Relaxed surfaces of TiV2ZnC2 (P63/mmc)

Miller indices refer to the conventional cell with roughly a = 3.0 Å, c = 17.8 Å. A slab's termination, or an adsorbate's site, needn't be the most stable one. Unless it was free, the lattice is the bulk crystal's, which may come from another functional.

A (0001) slab (4 C, 2 Ti, 4 V and 2 Zn atoms), relaxed in r2SCAN with the first 5 atoms held:
12
Lattice="2.9812 0 0 -1.4906 2.5818 0 0 0 30.3158" pbc="T T F"
V 1.491 0.861 11.961
Zn 0 0 14.092
V 1.491 0.861 16.223
C 0 1.721 17.202
Ti 0 0 18.529
V 0 1.721 7.37
C 1.491 0.861 8.299
Ti 0 0 9.668
C 0 1.721 10.98
C 1.491 0.861 19.856
V 0 1.721 20.84
Zn 0 0 22.896
